Relaxed structures: P63/mmc Cd(0001) on F-43m BAs(111)A

16 cells of Cd(0001) on 12 of BAs(111)A, with [2-1-10] along [2-1-1]; the film is strained by −1.8% and −1.8% in the plane and +4.1% along its normal. The learned potential PET-MAD placed the film on the substrate, for up to three pairs of terminations. DFT then relaxed up to 6 Å on each side of the interface, with the rest of the substrate held and the rest of the film rigid, and the same atoms of each slab alone.

The interface (As96B96Cd80), relaxed in r2SCAN+rVV10:
272
Lattice="10.1409 5.8548 0 -10.1409 5.8548 0 0 0 48" pbc="T T F"
As -1.716 1.001 6.512
As -3.377 3.866 6.513
As 3.383 3.866 6.513
As -8.412 6.844 6.512
As -1.651 6.844 6.512
As 5.11 6.844 6.512
As -5.096 6.856 6.512
As 1.665 6.856 6.512
As 0.003 9.721 6.513
B -3.379 1.95 7.502
B -6.759 7.805 7.502
B 0.002 7.805 7.502
B 0.006 1.071 7.684
B -9.21 5.318 7.686
B -4.308 5.317 7.684
B -2.45 5.318 7.686
B 2.452 5.317 7.684
B 4.311 5.318 7.686
B -3.374 6.926 7.684
B 3.386 6.926 7.684
B -0.928 11.172 7.684
As 3.379 1.951 9.546
As -0.001 7.806 9.546
As 6.76 7.806 9.546
As 0.001 1.909 9.572
As -8.487 4.903 9.572
As -5.032 4.901 9.572
As -1.727 4.903 9.572
As 1.728 4.901 9.572
As 5.034 4.903 9.572
As 8.489 4.901 9.572
As -3.379 7.764 9.572
As 3.381 7.764 9.572
B -1.696 2.924 10.23
B 1.695 2.923 10.231
B 5.065 2.924 10.23
B -6.761 5.858 10.23
B 0 5.858 10.23
B 6.76 5.858 10.23
B -1.685 8.778 10.231
B 1.685 8.778 10.23
B 5.075 8.778 10.231
B 0 0 10.385
B -3.38 5.855 10.385
B 3.38 5.855 10.385
As 0 0 12.346
As -5.07 2.927 12.346
As -1.69 2.927 12.346
As 1.69 2.927 12.346
As 5.07 2.927 12.346
As -6.761 5.855 12.346
As -3.38 5.855 12.346
As 0 5.855 12.346
As 3.38 5.855 12.346
As 6.761 5.855 12.346
As -1.69 8.782 12.346
As 1.69 8.782 12.346
B -1.69 0.976 13.036
B 1.69 0.976 13.036
B -6.761 3.903 13.036
B -3.38 3.903 13.036
B 0 3.903 13.036
B 3.38 3.903 13.036
B 6.761 3.903 13.036
B -5.07 6.831 13.036
B -1.69 6.831 13.036
B 1.69 6.831 13.036
B 5.07 6.831 13.036
B 0 9.758 13.036
As -1.69 0.976 15.106
As 1.69 0.976 15.106
As -6.761 3.903 15.106
As -3.38 3.903 15.106
As 0 3.903 15.106
As 3.38 3.903 15.106
As 6.761 3.903 15.106
As -5.07 6.831 15.106
As -1.69 6.831 15.106
As 1.69 6.831 15.106
As 5.07 6.831 15.106
As 0 9.758 15.106
B -3.38 1.952 15.796
B 0 1.952 15.796
B 3.38 1.952 15.796
B -8.451 4.879 15.796
B -5.07 4.879 15.796
B -1.69 4.879 15.796
B 1.69 4.879 15.796
B 5.07 4.879 15.796
B 8.451 4.879 15.796
B -3.38 7.806 15.796
B 0 7.806 15.796
B 3.38 7.806 15.796
As -3.38 1.952 17.866
As 0 1.952 17.866
As 3.38 1.952 17.866
As -8.451 4.879 17.866
As -5.07 4.879 17.866
As -1.69 4.879 17.866
As 1.69 4.879 17.866
As 5.07 4.879 17.866
As 8.451 4.879 17.866
As -3.38 7.806 17.866
As 0 7.806 17.866
As 3.38 7.806 17.866
B 0 0 18.556
B -5.07 2.927 18.556
B -1.69 2.927 18.556
B 1.69 2.927 18.556
B 5.07 2.927 18.556
B -6.761 5.855 18.556
B -3.38 5.855 18.556
B 0 5.855 18.556
B 3.38 5.855 18.556
B 6.761 5.855 18.556
B -1.69 8.782 18.556
B 1.69 8.782 18.556
As 0 0 20.626
As -5.07 2.927 20.626
As -1.69 2.927 20.626
As 1.69 2.927 20.626
As 5.07 2.927 20.626
As -6.761 5.855 20.626
As -3.38 5.855 20.626
As 0 5.855 20.626
As 3.38 5.855 20.626
As 6.761 5.855 20.626
As -1.69 8.782 20.626
As 1.69 8.782 20.626
B -1.69 0.976 21.316
B 1.69 0.976 21.316
B -6.761 3.903 21.316
B -3.38 3.903 21.316
B 0 3.903 21.316
B 3.38 3.903 21.316
B 6.761 3.903 21.316
B -5.07 6.831 21.316
B -1.69 6.831 21.316
B 1.69 6.831 21.316
B 5.07 6.831 21.316
B 0 9.758 21.316
As 1.687 0.984 23.365
As -6.757 3.9 23.393
As -3.376 3.906 23.403
As 0 3.906 23.394
As 3.39 3.909 23.379
As 6.757 3.905 23.389
As -5.064 6.833 23.376
As -1.682 6.828 23.395
As 1.7 6.838 23.391
As 5.07 6.831 23.394
As 8.447 6.829 23.379
As -0.004 9.752 23.372
B 3.382 1.953 24.034
B -8.463 4.886 24.009
B 1.704 4.884 24.047
B -0.004 1.945 24.053
B -5.073 4.89 24.07
B -1.682 4.883 24.113
B 5.068 4.887 24.09
B -3.373 7.806 24.057
B 0.011 7.809 24.076
B 3.387 7.804 24.103
B 6.757 7.799 24.07
B -1.687 10.73 24.053
As -0.009 1.948 26.123
As 3.401 1.97 26.11
As -8.484 4.899 26.072
As 1.726 4.888 26.117
As -3.377 7.806 26.126
As -1.685 10.714 26.136
As -5.079 4.892 26.155
As -1.678 4.874 26.23
As 5.082 4.873 26.194
As 0.015 7.824 26.182
As 3.405 7.818 26.225
As 6.762 7.797 26.159
B -1.687 2.901 26.817
B 1.683 2.918 26.769
B -5.043 2.951 26.823
B 6.775 5.838 26.784
B -6.803 5.862 26.761
B 0.049 5.853 26.834
B 10.127 5.857 26.839
B -5.056 8.774 26.797
B -1.698 8.767 26.824
B 1.717 8.827 26.788
B 3.398 5.849 26.912
B -3.392 5.869 26.851
Cd 0.719 3.95 28.733
Cd -7.447 4.305 28.695
Cd 2.41 1.428 28.768
As -3.435 5.951 28.929
Cd 7.339 5.015 28.981
As 3.29 5.779 29.042
As 10.055 5.899 28.976
Cd 0.72 6.838 29.046
Cd -1.974 2.266 29.054
Cd -4.655 3.463 29.098
Cd -1.832 8.189 29.137
Cd -4.812 8.596 29.073
Cd 5.57 6.713 30.213
Cd -1.459 4.888 30.378
Cd -5.726 6.049 30.436
Cd 0.428 9.556 30.41
Cd 3.021 8.123 30.612
Cd 3.095 3.55 30.668
Cd 0.373 2.134 30.88
Cd -3.38 8.904 31.691
Cd -3.209 2.946 31.987
Cd -0.715 7.324 31.99
Cd 6.901 5.822 32.661
Cd -8.346 5.863 32.764
Cd 1.793 5.903 32.825
Cd -5.7 4.39 32.871
Cd -3.185 6.044 33.033
Cd 4.434 4.449 33.128
Cd -5.715 7.394 33.055
Cd 4.436 7.364 33.134
Cd 1.721 8.815 33.146
Cd -0.902 10.117 33.107
Cd 1.804 2.971 33.236
Cd -0.761 4.476 33.185
Cd -0.903 1.432 33.281
Cd 0.93 1.453 35.802
Cd -1.606 2.917 35.802
Cd 3.465 2.917 35.802
Cd -4.141 4.38 35.802
Cd 0.93 4.38 35.802
Cd 6 4.38 35.802
Cd -6.676 5.844 35.802
Cd -1.605 5.844 35.802
Cd 3.465 5.844 35.802
Cd 8.535 5.844 35.802
Cd -4.141 7.308 35.802
Cd 0.93 7.308 35.802
Cd 6 7.308 35.802
Cd -1.606 8.771 35.802
Cd 3.465 8.771 35.802
Cd 0.93 10.235 35.802
Cd -0.759 1.452 38.668
Cd -3.294 2.916 38.668
Cd 1.776 2.916 38.668
Cd -5.829 4.379 38.668
Cd -0.759 4.379 38.668
Cd 4.311 4.379 38.668
Cd -8.365 5.843 38.668
Cd -3.294 5.843 38.668
Cd 1.776 5.843 38.668
Cd 6.847 5.843 38.668
Cd -5.83 7.307 38.668
Cd -0.759 7.307 38.668
Cd 4.311 7.307 38.668
Cd -3.294 8.77 38.668
Cd 1.776 8.77 38.668
Cd -0.759 10.234 38.668
Cd 0.929 1.456 41.559
Cd -1.606 2.919 41.559
Cd 3.465 2.919 41.559
Cd -4.141 4.383 41.559
Cd 0.929 4.383 41.559
Cd 6 4.383 41.559
Cd -6.676 5.847 41.559
Cd -1.606 5.847 41.559
Cd 3.465 5.847 41.559
Cd 8.535 5.847 41.559
Cd -4.141 7.31 41.559
Cd 0.929 7.31 41.559
Cd 6 7.31 41.559
Cd -1.606 8.774 41.559
Cd 3.465 8.774 41.559
Cd 0.929 10.238 41.559

The strained slab of P63/mmc Cd(0001) alone (Cd80), relaxed in r2SCAN+rVV10:
80
Lattice="10.1409 5.8548 0 -10.1409 5.8548 0 0 0 25.6" pbc="T T F"
Cd 0.978 1.485 7.197
Cd -1.557 2.949 7.189
Cd 3.513 2.95 7.209
Cd -4.093 4.413 7.191
Cd 0.978 4.413 7.192
Cd 6.049 4.413 7.192
Cd -6.628 5.877 7.185
Cd -1.557 5.877 7.208
Cd 3.513 5.877 7.192
Cd 8.584 5.877 7.204
Cd -4.092 7.341 7.2
Cd 0.978 7.34 7.191
Cd 6.049 7.341 7.202
Cd -1.557 8.804 7.192
Cd 3.514 8.804 7.216
Cd 0.978 10.268 7.197
Cd -0.717 1.482 10.002
Cd -3.252 2.946 10.005
Cd 1.817 2.947 9.998
Cd -5.787 4.411 10.004
Cd -0.717 4.409 9.998
Cd 4.354 4.41 10.002
Cd -8.323 5.873 10.007
Cd -3.253 5.874 9.999
Cd 1.818 5.873 10.004
Cd 6.889 5.873 9.997
Cd -5.789 7.337 9.995
Cd -0.717 7.338 10.002
Cd 4.354 7.336 10.005
Cd -3.252 8.801 10.008
Cd 1.818 8.801 9.998
Cd -0.717 10.264 9.998
Cd 0.973 1.48 12.8
Cd -1.562 2.943 12.8
Cd 3.509 2.943 12.8
Cd -4.097 4.407 12.8
Cd 0.973 4.407 12.8
Cd 6.044 4.407 12.8
Cd -6.632 5.871 12.8
Cd -1.562 5.871 12.8
Cd 3.509 5.871 12.8
Cd 8.579 5.871 12.8
Cd -4.097 7.335 12.8
Cd 0.973 7.335 12.8
Cd 6.044 7.335 12.8
Cd -1.562 8.798 12.8
Cd 3.509 8.798 12.8
Cd 0.973 10.262 12.8
Cd -0.715 1.479 15.666
Cd -3.251 2.942 15.666
Cd 1.82 2.942 15.666
Cd -5.786 4.406 15.666
Cd -0.715 4.406 15.666
Cd 4.355 4.406 15.666
Cd -8.321 5.87 15.666
Cd -3.251 5.87 15.666
Cd 1.82 5.87 15.666
Cd 6.89 5.87 15.666
Cd -5.786 7.333 15.666
Cd -0.715 7.333 15.666
Cd 4.355 7.334 15.666
Cd -3.251 8.797 15.666
Cd 1.82 8.797 15.666
Cd -0.715 10.261 15.666
Cd 0.973 1.482 18.557
Cd -1.562 2.946 18.557
Cd 3.508 2.946 18.557
Cd -4.097 4.41 18.557
Cd 0.973 4.41 18.557
Cd 6.043 4.41 18.557
Cd -6.633 5.873 18.557
Cd -1.562 5.873 18.557
Cd 3.508 5.873 18.557
Cd 8.579 5.873 18.557
Cd -4.097 7.337 18.557
Cd 0.973 7.337 18.557
Cd 6.044 7.337 18.557
Cd -1.562 8.801 18.557
Cd 3.508 8.801 18.557
Cd 0.973 10.265 18.557

The interface (As96B96Cd80), relaxed in r2SCAN+rVV10:
272
Lattice="10.1409 5.8548 0 -10.1409 5.8548 0 0 0 48" pbc="T T F"
B -0.001 1.955 6.654
B -3.381 7.81 6.654
B 3.38 7.81 6.654
As -3.376 3.907 7.123
As 3.384 3.907 7.123
As 0.004 9.762 7.123
As -1.651 0.999 7.403
As 1.657 1.001 7.409
As 0.003 3.866 7.411
As -5.031 6.854 7.403
As -1.723 6.856 7.409
As 1.73 6.854 7.403
As 5.038 6.856 7.409
As -3.378 9.721 7.411
As 3.383 9.721 7.411
B -3.377 2.045 8.005
B 3.383 2.045 8.005
B -4.987 4.835 8.004
B -1.767 4.836 8.006
B 1.773 4.835 8.004
B 4.994 4.836 8.006
B 0.003 7.9 8.005
B -1.607 10.69 8.004
B 1.613 10.69 8.006
B 0.006 1.957 8.408
B -3.374 7.812 8.408
B 3.386 7.812 8.408
As -3.377 1.963 10.136
As 3.384 1.963 10.136
As -5.061 4.877 10.137
As -1.695 4.878 10.137
As 1.699 4.877 10.137
As 5.066 4.878 10.137
As 0.004 7.818 10.136
As -1.681 10.732 10.137
As 1.685 10.733 10.137
As 0.002 1.953 10.346
As -3.379 7.808 10.346
As 3.382 7.808 10.346
B -6.759 5.855 10.838
B 0.001 5.855 10.838
B 6.762 5.855 10.838
B -5.045 2.942 10.884
B -1.713 2.944 10.884
B 1.716 2.942 10.884
B 5.047 2.944 10.884
B -3.379 5.826 10.884
B 3.382 5.826 10.884
B -1.664 8.797 10.884
B 1.667 8.799 10.884
B 0.002 11.681 10.884
As 0 0 12.941
As -5.07 2.927 12.941
As -1.69 2.927 12.941
As 1.69 2.927 12.941
As 5.07 2.927 12.941
As -6.761 5.855 12.941
As -3.38 5.855 12.941
As 0 5.855 12.941
As 3.38 5.855 12.941
As 6.761 5.855 12.941
As -1.69 8.782 12.941
As 1.69 8.782 12.941
B -1.69 0.976 13.631
B 1.69 0.976 13.631
B -6.761 3.903 13.631
B -3.38 3.903 13.631
B 0 3.903 13.631
B 3.38 3.903 13.631
B 6.761 3.903 13.631
B -5.07 6.831 13.631
B -1.69 6.831 13.631
B 1.69 6.831 13.631
B 5.07 6.831 13.631
B 0 9.758 13.631
As -1.69 0.976 15.701
As 1.69 0.976 15.701
As -6.761 3.903 15.701
As -3.38 3.903 15.701
As 0 3.903 15.701
As 3.38 3.903 15.701
As 6.761 3.903 15.701
As -5.07 6.831 15.701
As -1.69 6.831 15.701
As 1.69 6.831 15.701
As 5.07 6.831 15.701
As 0 9.758 15.701
B -3.38 1.952 16.391
B 0 1.952 16.391
B 3.38 1.952 16.391
B -8.451 4.879 16.391
B -5.07 4.879 16.391
B -1.69 4.879 16.391
B 1.69 4.879 16.391
B 5.07 4.879 16.391
B 8.451 4.879 16.391
B -3.38 7.806 16.391
B 0 7.806 16.391
B 3.38 7.806 16.391
As -3.38 1.952 18.461
As 0 1.952 18.461
As 3.38 1.952 18.461
As -8.451 4.879 18.461
As -5.07 4.879 18.461
As -1.69 4.879 18.461
As 1.69 4.879 18.461
As 5.07 4.879 18.461
As 8.451 4.879 18.461
As -3.38 7.806 18.461
As 0 7.806 18.461
As 3.38 7.806 18.461
B 0 0 19.151
B -5.07 2.927 19.151
B -1.69 2.927 19.151
B 1.69 2.927 19.151
B 5.07 2.927 19.151
B -6.761 5.855 19.151
B -3.38 5.855 19.151
B 0 5.855 19.151
B 3.38 5.855 19.151
B 6.761 5.855 19.151
B -1.69 8.782 19.151
B 1.69 8.782 19.151
As 0 0 21.221
As -5.07 2.927 21.221
As -1.69 2.927 21.221
As 1.69 2.927 21.221
As 5.07 2.927 21.221
As -6.761 5.855 21.221
As -3.38 5.855 21.221
As 0 5.855 21.221
As 3.38 5.855 21.221
As 6.761 5.855 21.221
As -1.69 8.782 21.221
As 1.69 8.782 21.221
B -1.69 0.976 21.911
B 1.69 0.976 21.911
B -6.761 3.903 21.911
B -3.38 3.903 21.911
B 0 3.903 21.911
B 3.38 3.903 21.911
B 6.761 3.903 21.911
B -5.07 6.831 21.911
B -1.69 6.831 21.911
B 1.69 6.831 21.911
B 5.07 6.831 21.911
B 0 9.758 21.911
As 1.7 0.981 23.961
As -6.761 3.921 23.997
As -3.368 3.908 23.994
As 0.018 3.89 23.98
As 3.38 3.889 23.959
As -5.079 6.836 23.961
As -1.681 6.815 23.996
As 1.7 6.839 24
As 5.062 6.839 23.997
As 8.443 6.816 23.993
As -3.395 9.745 23.975
As -0.009 9.757 23.995
B 0.01 1.932 24.65
B -3.388 7.787 24.647
B -3.382 1.955 24.66
B -8.46 4.906 24.666
B -5.061 4.905 24.664
B -1.656 4.857 24.707
B 1.713 4.872 24.656
B 5.049 4.869 24.651
B -6.76 7.804 24.682
B 0.002 7.806 24.672
B 3.381 7.834 24.727
B -1.718 10.708 24.696
As 0.108 1.842 26.706
As -3.389 1.963 26.733
As 1.85 4.834 26.713
As 4.922 4.833 26.704
As -8.527 5.071 26.731
As -4.997 5.07 26.728
As -3.483 7.694 26.702
As 3.38 1.961 26.813
As -1.481 4.775 26.796
As 8.244 4.772 26.777
As 0.013 7.818 26.759
As 3.378 8.061 26.824
B -1.617 2.794 27.422
B 1.692 2.923 27.384
B -4.981 3.101 27.41
B -6.761 5.876 27.38
B 0.191 5.864 27.421
B 6.585 5.868 27.403
B -1.767 8.65 27.43
B -5.071 8.778 27.378
B 1.603 8.96 27.433
Cd -6.75 4.656 29.541
Cd -1.636 1.662 29.632
Cd 3.41 7.357 29.644
Cd -4.346 8.872 29.649
Cd 1.029 3.049 29.683
Cd -4.317 3.115 29.748
Cd -1.714 4.503 29.713
Cd 5.999 5.973 29.697
Cd -1.714 7.519 29.71
Cd -1.614 10.364 29.663
Cd 0.794 5.972 29.767
Cd 0.985 8.962 29.798
Cd 3.435 4.594 30.25
Cd -6.737 7.385 30.151
Cd -9.4 6.02 30.269
Cd -4.107 5.989 30.284
Cd 6.783 7.432 32.229
Cd 6.765 4.485 32.263
Cd 1.719 7.409 32.437
Cd -0.821 3.017 32.495
Cd -0.847 5.968 32.545
Cd 4.24 8.892 32.507
Cd -0.811 8.903 32.644
Cd 1.675 4.507 32.694
Cd 1.719 10.33 32.681
Cd 1.703 1.587 32.788
Cd 4.267 3.049 32.81
Cd -5.892 5.939 32.823
Cd -3.332 7.483 32.801
Cd -3.335 4.43 32.874
Cd 4.289 6.012 32.956
Cd 9.227 5.961 32.969
Cd -1.675 1.575 35.517
Cd -4.21 3.038 35.517
Cd 0.86 3.038 35.517
Cd -6.745 4.502 35.517
Cd -1.675 4.502 35.517
Cd 3.395 4.502 35.517
Cd -9.281 5.966 35.517
Cd -4.21 5.966 35.517
Cd 0.86 5.966 35.517
Cd 5.931 5.966 35.517
Cd -6.745 7.429 35.517
Cd -1.675 7.429 35.517
Cd 3.396 7.43 35.517
Cd -4.21 8.893 35.517
Cd 0.86 8.893 35.517
Cd -1.675 10.357 35.517
Cd 1.707 1.573 38.382
Cd -0.829 3.037 38.382
Cd 4.242 3.037 38.382
Cd -3.364 4.501 38.382
Cd 1.707 4.501 38.382
Cd 6.777 4.501 38.382
Cd -5.899 5.965 38.382
Cd -0.829 5.965 38.382
Cd 4.242 5.965 38.382
Cd 9.312 5.965 38.382
Cd -3.364 7.428 38.382
Cd 1.707 7.428 38.382
Cd 6.777 7.428 38.382
Cd -0.829 8.892 38.382
Cd 4.242 8.892 38.382
Cd 1.707 10.356 38.382
Cd -1.675 1.577 41.274
Cd -4.21 3.041 41.274
Cd 0.86 3.041 41.274
Cd -6.746 4.505 41.274
Cd -1.675 4.505 41.274
Cd 3.395 4.505 41.274
Cd -9.281 5.968 41.274
Cd -4.21 5.968 41.274
Cd 0.86 5.968 41.274
Cd 5.93 5.968 41.274
Cd -6.746 7.432 41.274
Cd -1.675 7.432 41.274
Cd 3.395 7.432 41.274
Cd -4.21 8.896 41.274
Cd 0.86 8.896 41.274
Cd -1.675 10.36 41.274
